Relaxed surfaces of Ba4Ga2O7 (P21/c)

Miller indices refer to the conventional cell with roughly a = 17.7 Å, b = 10.7 Å, c = 7.3 Å, beta = 99.0°. A slab's termination, or an adsorbate's site, needn't be the most stable one. Unless it was free, the lattice is the bulk crystal's, which may come from another functional.

A (100) slab (24 Ba, 12 Ga and 42 O atoms), relaxed in r2SCAN with the first 32 atoms held:
78
Lattice="7.2934 0 0 0 10.6834 0 0 0 32.598" pbc="T T F"
O 5.842 6.07 12.138
O 2.195 9.955 12.138
O 0.925 1.975 12.868
O 4.572 3.367 12.868
O 2.559 5.71 13.583
O 6.206 10.316 13.583
Ba 6.314 2.288 14.679
Ba 2.668 3.053 14.679
Ba 5.119 5.825 14.768
Ba 1.472 10.2 14.768
O 3.8 0.655 14.954
O 0.153 4.687 14.954
Ga 1.464 5.982 15.03
Ga 5.111 10.043 15.03
O 0.924 7.688 15.361
O 4.571 8.337 15.361
O 1.139 1.894 16.417
O 4.786 3.448 16.417
O 6.109 0.025 16.556
O 2.463 5.317 16.556
Ba 2.91 7.869 17.464
Ba 6.556 8.156 17.464
Ga 0.255 0.759 17.575
Ga 3.902 4.583 17.575
Ba 3.751 1.116 17.729
Ba 0.105 4.226 17.729
O 5.036 6.024 17.834
O 1.39 10.001 17.834
O 7.049 1.713 19.047
O 3.403 3.629 19.047
O 1.19 7.054 19.235
O 4.837 8.971 19.235
O 3.518 6.983 8.319
O 7.165 9.042 8.319
O 5.04 0.823 8.691
O 1.393 4.519 8.691
Ba 0.018 2.324 8.81
Ba 3.665 3.018 8.81
Ba 6.019 6.775 8.949
Ba 2.372 9.25 8.949
Ga 2.351 5.973 9.264
Ga 5.998 10.053 9.264
O 2.205 1.554 10.132
O 5.851 3.788 10.132
O 1.348 7.109 10.379
O 4.995 8.916 10.379
O 7.003 0.245 10.654
O 3.356 5.096 10.654
Ga 1.255 0.781 11.538
Ga 4.902 4.56 11.538
Ba 4.588 0.842 11.783
Ba 0.941 4.5 11.783
Ba 3.424 7.587 12.056
Ba 7.071 8.438 12.056
O 3.265 0.651 20.596
O 6.912 4.69 20.596
Ba 4.608 6.422 20.565
Ba 0.961 9.603 20.565
Ba 5.392 2.451 20.813
Ba 1.745 2.891 20.813
Ga 0.789 6.137 20.771
Ga 4.435 9.888 20.771
O 2.362 5.498 21.568
O 6.009 10.527 21.568
O 7.286 7.278 22.003
O 3.639 8.747 22.003
O 0.04 2.172 22.792
O 3.686 3.169 22.792
Ga 6.731 0.516 23.264
Ga 3.084 4.826 23.264
O 4.483 6.026 23.5
O 0.837 9.999 23.5
Ba 3.054 0.845 23.591
Ba 6.701 4.496 23.591
Ba 2.028 7.663 23.623
Ba 5.674 8.362 23.623
O 5.301 0.14 24.339
O 1.654 5.201 24.339

A (100) slab (24 Ba, 12 Ga and 42 O atoms), relaxed in r2SCAN:
78
Lattice="7.2934 0 0 0 10.6834 0 0 0 33.125" pbc="T T F"
O 4.628 6.848 8.505
O 0.982 9.177 8.505
Ba 7.114 6.97 9.122
Ba 3.467 9.055 9.122
O 5.902 0.903 9.192
O 2.255 4.438 9.192
Ba 3.68 2.295 9.539
Ba 0.033 3.047 9.539
Ga 3.623 5.687 9.479
Ga 7.27 10.338 9.479
O 1.308 0.876 10.24
O 4.955 4.466 10.24
O 2.789 6.872 10.688
O 6.436 9.153 10.688
O 7.005 6.075 11.655
O 3.359 9.95 11.655
Ga 2.202 0.711 11.93
Ga 5.849 4.631 11.93
O 3.207 2.254 12.087
O 6.853 3.087 12.087
Ba 5.704 0.538 12.218
Ba 2.057 4.803 12.218
Ba 4.734 7.676 12.302
Ba 1.088 8.349 12.302
O 1.086 0.272 13.305
O 4.732 5.069 13.305
O 2.831 7.378 14.124
O 6.478 8.647 14.124
O 5.037 0.615 14.844
Ba 0.213 2.315 14.76
Ba 3.859 3.026 14.76
O 1.391 4.726 14.844
Ga 2.358 6.201 15.43
Ba 6.129 6.287 15.352
Ba 2.483 9.738 15.352
Ga 6.004 9.824 15.43
O 2.294 1.776 16.426
O 5.941 3.566 16.426
O 0 0 16.563
O 3.647 5.342 16.563
O 1.353 7.117 16.699
O 4.999 8.908 16.699
Ga 1.289 0.86 17.695
Ga 4.936 4.482 17.695
Ba 4.811 0.945 17.773
Ba 1.164 4.396 17.773
O 5.903 5.957 18.281
O 2.256 10.068 18.281
Ba 3.434 7.657 18.365
Ba 7.081 8.368 18.365
O 0.816 2.036 19.001
O 4.462 3.306 19.001
O 2.561 5.614 19.82
O 6.208 10.411 19.82
Ba 6.206 2.334 20.823
Ba 2.559 3.007 20.823
Ba 5.236 5.88 20.907
Ba 1.59 10.145 20.907
O 0.44 7.596 21.038
O 4.087 8.429 21.038
Ga 1.445 6.052 21.195
Ga 5.091 9.973 21.195
O 3.935 0.733 21.47
O 0.288 4.608 21.47
O 0.858 1.53 22.437
O 4.505 3.812 22.437
O 2.338 6.217 22.885
O 5.985 9.808 22.885
Ga 0.023 0.345 23.646
Ga 3.67 4.996 23.646
Ba 7.26 7.636 23.586
Ba 3.613 8.389 23.586
O 5.038 6.245 23.933
O 1.391 9.78 23.933
Ba 3.826 1.628 24.003
Ba 0.18 3.714 24.003
O 6.312 1.507 24.62
O 2.665 3.835 24.62

A (010) slab (24 Ba, 12 Ga and 42 O atoms), relaxed in r2SCAN with the first 34 atoms held:
78
Lattice="7.2934 0 0 2.7008 17.5132 0 0 0 26.1958" pbc="T T F"
Ba 7.819 13.13 10.91
O 7.14 4.57 11.082
O 7.737 10.064 11.109
Ga 4.165 12.868 11.067
Ga 2.34 1.157 11.215
Ga 3.392 7.191 11.186
O 8.543 15.759 11.156
Ba 6.223 1.353 11.326
Ba 7.189 7.344 11.543
O 3.891 8.663 12.14
O 4.008 17.401 12.093
O 2.508 6.033 12.321
O 2.722 2.484 12.402
Ba 4.626 4.294 12.716
Ba 6.135 15.825 12.718
O 3.625 12.536 12.773
Ba 5.61 10.433 12.954
Ba 1.964 10.433 13.242
O 7.272 12.536 13.422
Ba 0.979 4.294 13.48
Ba 2.489 15.825 13.478
O 6.368 2.484 13.794
O 6.154 6.033 13.875
O 7.537 8.663 14.056
O 7.654 17.401 14.103
Ba 3.542 7.344 14.653
Ba 2.576 1.353 14.87
Ga 5.987 1.157 14.981
Ga 7.039 7.191 15.01
O 4.896 15.759 15.04
O 3.494 4.57 15.114
O 4.091 10.064 15.087
Ga 7.812 12.868 15.129
Ba 4.173 13.13 15.285
Ba 4.848 7.08 8.035
Ba 5.446 13.4 8.237
Ba 3.986 1.403 8.285
O 6.599 5.333 8.275
O 6.275 15.775 8.513
O 7.24 11.813 8.702
O 6.02 0.011 8.903
O 5.556 9.135 8.882
O 1.669 1.688 9.59
O 2.516 7.486 9.595
Ba 2.923 10.084 9.622
Ba 3.636 16.23 9.632
Ba 1.903 4.409 9.735
Ga 6.536 10.436 9.676
O 2.996 13.033 9.662
Ga 7.518 16.381 9.71
O 4.658 3.283 9.792
Ga 5.843 4.678 9.771
O 4.901 6.193 10.546
O 5.107 11.322 10.572
O 3.873 0.191 10.736
O 5.356 14.263 10.807
O 9.003 14.263 15.389
O 0.226 0.191 15.46
O 1.254 6.193 15.65
O 8.753 11.322 15.624
O 1.011 3.283 16.403
Ga 2.196 4.678 16.425
Ba 5.55 4.409 16.461
Ga 2.889 10.436 16.52
O 6.643 13.033 16.533
Ga 3.871 16.381 16.486
O 5.316 1.688 16.606
O 6.163 7.486 16.601
Ba 6.57 10.084 16.573
Ba 7.282 16.23 16.564
O 2.373 0.011 17.293
O 1.909 9.135 17.313
O 3.593 11.813 17.493
O 2.628 15.775 17.683
Ba 0.34 1.403 17.911
O 2.952 5.333 17.921
Ba 9.092 13.4 17.959
Ba 1.201 7.08 18.161

A (001) slab (48 Ba, 24 Ga and 84 O atoms), relaxed in r2SCAN with the first 69 atoms held:
156
Lattice="10.6834 0 0 0 17.7202 0 0 0 30.9177" pbc="T T F"
O 4.974 13.837 12.442
O 0.655 3.937 12.702
O 3.629 8.043 12.934
O 0.682 9.458 12.95
O 0.729 15.21 13.022
Ba 0.899 0.618 13.119
O 3.367 1.758 13.147
Ba 1.116 6.687 13.078
Ga 4.583 6.512 13.203
O 9.017 17.076 13.163
Ga 4.554 0.389 13.322
Ga 4.702 12.241 13.304
Ba 0.483 12.501 13.336
O 8.79 10.82 13.414
O 8.337 4.222 13.527
O 2.995 11.831 13.787
O 3.448 5.233 13.9
Ba 5.825 3.552 13.978
Ga 10.043 3.812 14.01
Ga 9.896 15.664 13.991
Ga 9.924 9.54 14.111
Ba 6.458 9.366 14.236
O 8.709 14.294 14.166
Ba 6.241 15.434 14.195
O 3.676 16.697 14.15
O 6.07 0.843 14.292
O 6.024 6.595 14.364
O 8.971 8.01 14.38
O 5.997 12.116 14.611
O 10.316 2.216 14.872
Ba 2.288 3.282 15.146
Ba 2.527 9.499 15.108
O 0.025 5.168 15.229
Ba 2.291 14.908 15.411
Ba 8.393 0.589 15.507
O 0 16.609 15.459
O 10.659 10.329 15.688
Ba 8.156 5.998 15.809
Ba 8.395 12.215 15.772
O 0.368 13.281 16.046
O 4.687 3.381 16.307
O 1.713 7.487 16.538
O 4.66 8.902 16.554
O 4.613 14.654 16.626
Ba 4.443 0.063 16.723
Ba 4.226 6.131 16.682
O 1.975 1.203 16.752
Ga 0.759 5.957 16.807
O 7.008 16.52 16.768
Ga 0.64 11.685 16.908
Ba 4.858 11.945 16.94
Ga 0.788 17.553 16.926
O 7.235 10.264 17.018
O 7.688 3.666 17.131
O 2.346 11.275 17.391
O 1.894 4.677 17.504
Ba 10.2 2.996 17.582
Ga 5.982 3.256 17.614
Ga 6.129 15.108 17.595
Ga 6.101 8.985 17.715
Ba 9.568 8.81 17.84
O 7.316 13.739 17.77
Ba 9.784 14.879 17.799
O 1.666 16.141 17.754
O 9.955 0.287 17.896
O 10.001 6.039 17.968
O 7.054 7.454 17.984
O 10.028 11.56 18.215
O 5.71 1.66 18.476
Ba 2.239 10.643 8.004
Ba 1.98 15.922 8.267
O 10.652 11.631 8.361
O 0.322 17.593 8.38
Ba 8.558 13.077 8.458
O 0.091 14.482 9.049
O 4.935 4.637 9.133
O 1.231 8.977 9.415
O 4.464 10.011 9.385
O 4.477 15.641 9.434
O 1.925 2.478 9.583
Ga 0.946 0.958 9.718
Ba 4.674 7.023 9.655
Ga 0.587 12.823 9.691
O 7.013 17.608 9.739
Ba 4.344 1.019 9.774
O 7.183 11.431 9.765
O 2.383 12.497 9.912
Ba 4.91 13.07 9.889
Ga 0.964 7.326 9.982
O 7.209 14.664 10.228
Ba 9.445 16.431 10.227
Ba 10.315 3.89 10.289
Ga 6.071 16.15 10.26
Ga 6.109 4.169 10.391
O 7.893 4.322 10.428
Ga 6.018 10.119 10.403
O 2.279 6.265 10.466
O 2.094 17.416 10.54
Ba 9.453 9.839 10.563
O 10.124 6.947 10.8
O 10.202 1.287 10.904
O 6.899 8.606 10.873
O 10.073 12.404 11.036
O 5.54 2.682 11.334
Ba 3.085 3.901 11.358
Ba 2.838 10.052 11.529
Ba 7.696 1.308 11.743
O 5.388 5.64 11.73
Ba 3.011 15.484 11.802
O 5.292 17.057 11.879
Ba 7.896 6.45 12.033
O 5.343 10.971 12.026
Ba 7.688 12.798 12.119
Ba 3.035 2.715 18.676
Ba 2.794 8.94 18.777
O 5.367 4.511 18.932
O 5.313 16.205 19.043
Ba 7.57 17.66 19.064
Ba 3.073 14.396 19.193
Ba 7.811 5.505 19.308
O 5.363 9.819 19.284
Ba 7.563 11.742 19.453
O 5.015 12.761 19.698
O 0.64 2.563 19.944
O 3.832 6.907 20.093
Ba 1.278 5.656 20.236
O 0.559 8.288 20.17
O 0.375 14.19 20.193
Ba 0.969 17.437 20.156
Ga 4.66 5.366 20.517
Ga 4.51 11.157 20.471
Ba 0.418 11.497 20.521
O 8.688 9.705 20.646
O 2.745 10.878 20.584
O 3.478 0.698 20.753
Ga 4.682 16.94 20.758
O 9.259 16.396 20.895
Ba 5.721 2.442 20.954
Ga 9.691 8.291 21.01
Ga 9.548 14.631 21.042
O 3.434 4.07 21.073
Ba 6.227 8.53 21.311
O 8.297 2.576 21.418
Ga 10.15 2.64 21.373
O 3.929 15.42 21.42
O 8.327 13.475 21.531
O 6.244 17.655 21.52
O 6.187 5.314 21.576
O 8.782 6.903 21.613
O 5.654 10.992 21.886
Ba 5.749 13.696 21.964
O 0.019 4.191 22.232
O 0.039 1.132 22.344
Ba 2.253 2.405 22.441
Ba 8.432 0.13 22.698
Ba 8.344 4.901 22.876

A (011) slab (48 Ba, 24 Ga and 84 O atoms), relaxed in r2SCAN with the first 64 atoms held:
156
Lattice="12.9355 0 0 1.5228 17.6547 0 0 0 28.5297" pbc="T T F"
O 4.261 6.001 11.913
Ga 5.697 7.161 11.97
O 14.149 14.341 11.97
Ga 5.081 1.068 12.053
Ga 6.232 12.864 12.12
O 5.295 17.418 12.248
Ba 2.442 4.199 12.298
Ba 3.194 10.374 12.4
Ba 3.295 15.795 12.519
Ba 8.479 1.534 12.598
Ba 11.54 10.079 12.627
Ba 12.263 16.107 12.714
Ba 11.706 4.229 12.767
Ga 13.419 7.053 12.819
Ga 13.756 12.773 12.836
Ba 9.329 13.129 12.817
Ga 12.85 0.956 12.934
O 11.096 1.563 12.89
Ba 8.97 6.92 12.981
O 11.589 7.293 12.976
O 1.552 8.497 13.13
O 11.948 12.804 13.196
Ba 6.037 4.16 13.307
O 1.109 2.227 13.453
O 5.832 1.459 13.705
O 6.248 7.196 13.738
Ba 7.28 15.979 13.72
Ba 6.915 9.92 13.875
O 6.562 12.71 13.928
O 0.922 5.731 14.032
O 1.58 17.181 14.112
O 1.926 12.267 14.191
O 8.42 4.627 14.338
O 10.289 17.367 14.418
O 9.424 11.163 14.498
O 3.785 4.183 14.601
Ba 3.431 6.974 14.654
Ba 3.066 0.914 14.81
O 4.099 9.697 14.791
O 4.514 15.435 14.825
O 9.237 14.667 15.076
Ba 4.309 12.733 15.222
O 11.334 4.09 15.334
O 8.794 8.397 15.4
Ba 1.376 9.973 15.548
O 11.693 9.6 15.554
O 12.186 15.331 15.64
Ga 10.432 15.938 15.595
Ba 1.018 3.764 15.713
Ga 9.525 4.12 15.694
Ga 9.863 9.841 15.711
Ba 11.018 0.786 15.816
Ba 11.575 12.664 15.763
Ba 11.742 6.815 15.903
Ba 1.867 15.36 15.932
Ba 7.051 1.099 16.011
Ba 7.152 6.519 16.13
Ba 7.904 12.694 16.232
O 6.574 17.13 16.282
Ga 4.115 4.029 16.409
Ga 5.265 15.826 16.477
O 9.133 2.552 16.56
Ga 4.649 9.733 16.56
O 6.085 10.893 16.616
Ba 11.037 10.441 8.408
O 0.367 0.518 8.54
O 13.035 6.121 8.562
O 13.068 11.817 8.643
O 7.514 4.235 8.771
O 8.116 10.789 8.814
O 8.393 16.046 8.934
Ba 7.05 1.825 9.184
O 13.699 15.291 9.211
Ba 8.417 13.548 9.408
O 2.522 4.468 9.525
Ga 1.92 16.626 9.476
Ga 0.714 4.814 9.62
O 2.739 10.195 9.588
Ba 11.299 1.504 9.728
Ba 5.045 4.728 9.712
Ba 2.019 7.585 9.656
Ba 5.561 10.446 9.66
Ba 2.582 13.413 9.731
Ga 0.956 10.623 9.778
O 3.567 15.829 9.829
Ba 2.012 1.707 9.948
O 12.757 9.152 9.852
Ba 6.046 16.285 9.987
Ba 11.196 6.997 10.083
O 8.985 0.425 10.209
Ba 12.136 13.681 10.194
O 12.954 3.328 10.418
Ga 8.116 4.725 10.438
O 10.182 11.847 10.44
Ga 9.382 16.617 10.375
Ga 8.748 10.574 10.53
O 4.546 2.278 10.781
O 9.792 5.075 11.067
O 7.014 6.157 11.083
O 0.663 6.06 11.239
O 9.495 9.079 11.23
O 10.145 15.162 11.201
O 0.12 0.032 11.27
O 7.289 3.259 11.275
O 4.636 12.484 11.303
O 5.331 8.87 11.441
O 13.858 11.514 11.436
O 8.003 17.583 11.372
O 7.416 11.461 11.529
O 6.998 14.403 11.46
O 2.93 5.433 17.001
O 3.348 2.491 17.07
O 9.424 5.379 17.094
O 5.016 8.024 17.088
O 5.71 4.409 17.226
O 3.866 16.965 17.158
O 0.201 1.731 17.329
O 0.851 7.814 17.3
O 9.684 10.834 17.291
O 3.057 13.634 17.255
O 10.227 16.862 17.26
O 3.332 10.737 17.447
O 13.489 11.818 17.463
O 5.8 14.616 17.748
Ga 1.598 6.32 17.999
O 13.099 5.046 18.089
Ga 2.23 12.168 18.091
O 10.328 13.566 18.111
Ga 0.964 0.276 18.154
Ba 11.146 3.213 18.336
O 14.296 16.469 18.321
Ba 12.086 9.896 18.447
Ba 4.3 0.608 18.543
Ba 8.334 15.187 18.581
O 6.779 1.065 18.7
O 10.524 7.741 18.677
Ba 7.764 3.48 18.799
Ga 9.39 6.27 18.751
Ba 5.301 12.165 18.818
Ba 11.982 15.39 18.801
Ba 4.785 6.447 18.87
O 7.607 6.699 18.942
Ba 8.327 9.308 18.874
Ga 9.632 12.079 18.909
O 7.824 12.426 19.004
Ga 8.426 0.267 19.054
Ba 1.929 3.346 19.121
O 9.582 1.602 19.318
Ba 3.296 15.068 19.345
O 1.953 0.847 19.595
O 2.23 6.104 19.716
O 2.832 12.659 19.759
O 10.214 5.076 19.887
O 10.246 10.772 19.967
O 9.979 16.375 19.99
Ba 12.245 6.452 20.122
